Relaxed surfaces of BaRh2Zn3 (P6/mmm)

Miller indices refer to the conventional cell with roughly a = 5.6 Å, c = 4.1 Å. A slab's termination, or an adsorbate's site, needn't be the most stable one. Unless it was free, the lattice is the bulk crystal's, which may come from another functional.

A (10-11) slab (10 Ba, 20 Rh and 30 Zn atoms), relaxed in r2SCAN+rVV10:
60
Lattice="5.7989 0 0 0 12.6279 0 0 0 31.0194" pbc="T T F"
Zn 2.899 11.697 8.308
Ba 2.899 6.435 8.661
Rh 2.899 1.567 8.779
Rh 0 7.591 8.805
Ba 0 0.265 8.881
Zn 1.358 9.596 9.322
Zn 4.441 9.596 9.322
Zn 1.368 3.461 9.381
Zn 4.431 3.461 9.381
Rh 0 5.298 10.313
Rh 2.899 11.071 10.649
Zn 2.899 0.967 11.074
Zn 0 7.676 11.18
Rh 2.899 3.528 11.332
Rh 0 10.232 11.375
Zn 1.514 5.455 12.342
Zn 4.285 5.455 12.342
Ba 0 2.313 12.358
Ba 2.899 8.577 12.384
Zn 1.427 11.856 12.579
Zn 4.372 11.856 12.579
Rh 2.899 1.083 13.528
Rh 0 7.142 13.565
Zn 2.899 3.562 13.863
Zn 0 9.726 13.938
Rh 2.899 6 14.478
Rh 0 12.219 14.636
Zn 1.45 1.482 15.51
Zn 4.349 1.482 15.51
Ba 0 4.637 15.477
Zn 1.45 7.796 15.51
Zn 4.349 7.796 15.51
Ba 2.899 10.955 15.543
Rh 2.899 3.373 16.383
Rh 0 9.592 16.542
Zn 2.899 5.866 17.082
Zn 0 12.03 17.156
Rh 0 1.882 17.492
Rh 2.899 8.45 17.455
Zn 1.472 3.736 18.44
Zn 4.327 3.736 18.44
Ba 0 7.015 18.636
Ba 2.899 0.652 18.662
Zn 1.386 10.137 18.677
Zn 4.413 10.137 18.677
Rh 2.899 5.36 19.645
Rh 0 12.064 19.687
Zn 2.899 7.916 19.84
Zn 0 1.997 19.945
Rh 0 4.521 20.371
Rh 2.899 10.294 20.706
Zn 1.531 12.131 21.638
Zn 4.268 12.131 21.638
Zn 1.541 5.996 21.697
Zn 4.258 5.996 21.697
Ba 2.899 2.699 22.138
Rh 0 1.397 22.24
Rh 2.899 8.001 22.214
Ba 0 9.157 22.359
Zn 0 3.895 22.712
